Relaxed point defects in Pd7La (P63/mmc)

Each is one defect in a periodic cell, named by the atoms that it adds and removes. Nearby atoms may have rearranged, and its site needn't be the most stable one. Unless it was free, the lattice is the bulk crystal's, which may come from another functional.

One interstitial C atom (CLa2Pd14), relaxed in r2SCAN with the lattice free:
17
Lattice="2.8919 5.0089 0 2.8919 -5.0089 0 0 0 -9.4461" pbc="T T T"
Pd 2.892 -4.943 -9.427
Pd 1.444 0.9 -7.117
Pd 4.34 0.9 -7.117
Pd 2.892 3.408 -7.117
La 2.892 -1.603 -7.021
Pd 2.892 -4.943 -4.774
Pd 1.435 -2.444 -4.762
Pd 4.349 -2.444 -4.762
Pd 2.892 0.079 -4.762
La 2.892 1.736 -2.491
Pd 2.892 -3.284 -2.409
Pd 1.437 -0.763 -2.409
Pd 4.347 -0.763 -2.409
C 2.892 -1.603 -1.18
Pd 1.425 -2.45 -0.003
Pd 4.359 -2.45 -0.003
Pd 2.892 0.09 -0.003
